Relaxed structures: Fm-3m Ag(100) on I4/mmm Bi2O2Se(101)

3 cells of Ag(100) on 1 of Bi2O2Se(101), with [001] along [010]; the film is strained by +4.7% and −4.9% in the plane and +0.6% along its normal. The learned potential PET-MAD placed the film on the substrate, for up to three pairs of terminations. DFT then relaxed up to 6 Å on each side of the interface, with the rest of the substrate held and the rest of the film rigid, and the same atoms of each slab alone.

The interface (18 Ag, 12 Bi, 12 O and 6 Se atoms), relaxed in r2SCAN+rVV10:
48
Lattice="3.8845 0 0 -1.9422 6.4131 0 0 0 48" pbc="T T F"
Bi -0.015 1.358 7.333
O 1.941 2.594 7.509
Se 0.006 5.837 8.433
O -0.001 2.232 9.312
Bi 1.94 3.426 9.521
Bi -0.001 0.46 10.907
O 1.942 1.754 11.192
Se 0 4.706 12.113
O 0 1.205 13.039
Bi 1.942 2.407 13.421
Bi 1.942 5.828 14.508
O 1.942 0.617 14.89
Se 0 3.529 15.815
O 0 0.029 16.741
Bi 1.942 1.231 17.123
Bi 1.942 4.652 18.21
O 0 5.854 18.592
Se 0 2.353 19.517
O 1.942 5.265 20.443
Bi 1.942 0.054 20.825
Bi 1.942 3.475 21.912
O 0 4.677 22.294
Se -0.001 1.16 23.189
O 1.943 4.164 24.13
Bi 0.001 5.375 24.398
Bi 1.94 2.424 25.837
O 0 3.614 25.932
Se -0.003 0.237 27.206
O 1.942 3.288 27.837
Bi 0.003 4.579 27.977
Ag -0.004 0.538 30.231
Ag 1.94 2.694 30.318
Ag -0.002 4.841 30.721
Ag 1.94 0.614 32.408
Ag -0.002 2.649 32.428
Ag 1.94 4.843 32.593
Ag -0.001 0.578 34.522
Ag 1.94 2.69 34.523
Ag -0.002 4.842 34.559
Ag 1.941 0.567 36.598
Ag -0.002 2.704 36.598
Ag 1.941 4.842 36.598
Ag -0.006 0.56 38.666
Ag 1.936 2.697 38.666
Ag -0.006 4.835 38.666
Ag 1.935 0.561 40.695
Ag -0.008 2.699 40.695
Ag 1.935 4.837 40.695

The slab of I4/mmm Bi2O2Se(101) alone (12 Bi, 12 O and 6 Se atoms), relaxed in r2SCAN+rVV10:
30
Lattice="3.8845 0 0 -1.9422 6.4131 0 0 0 34.56" pbc="T T F"
Bi -0.015 1.358 6.949
O 1.941 2.594 7.125
Se 0.006 5.837 8.049
O -0.001 2.232 8.928
Bi 1.94 3.426 9.138
Bi -0.001 0.46 10.524
O 1.942 1.754 10.809
Se 0 4.706 11.729
O 0 1.205 12.655
Bi 1.942 2.407 13.037
Bi 1.942 5.828 14.124
O 1.942 0.617 14.506
Se 0 3.529 15.431
O 0 0.029 16.357
Bi 1.942 1.231 16.739
Bi 1.942 4.652 17.826
O 0 5.854 18.208
Se 0 2.353 19.133
O 1.942 5.265 20.059
Bi 1.942 0.054 20.441
Bi 1.942 3.475 21.528
O 0 4.677 21.91
Se -0.001 1.153 22.805
O 1.942 4.129 23.765
Bi 0.003 5.421 24.03
Bi 1.943 2.476 25.437
O 0 3.645 25.643
Se -0.003 0.015 26.564
O 1.941 3.279 27.443
Bi 0.001 4.522 27.627

The strained slab of Fm-3m Ag(100) alone (18 Ag atoms), relaxed in r2SCAN+rVV10:
18
Lattice="3.8845 0 0 -1.9422 6.4131 0 0 0 24" pbc="T T F"
Ag -0.006 0.587 6.87
Ag 1.937 2.725 6.87
Ag -0.006 4.862 6.87
Ag 1.938 0.586 8.899
Ag -0.004 2.724 8.899
Ag 1.938 4.862 8.899
Ag -0.002 0.587 10.966
Ag 1.94 2.724 10.966
Ag -0.002 4.862 10.966
Ag 1.942 0.589 13.034
Ag 0 2.726 13.034
Ag 1.942 4.864 13.034
Ag -0.005 0.582 15.102
Ag 1.938 2.719 15.102
Ag -0.005 4.857 15.102
Ag 1.936 0.583 17.13
Ag -0.006 2.721 17.13
Ag 1.936 4.859 17.13
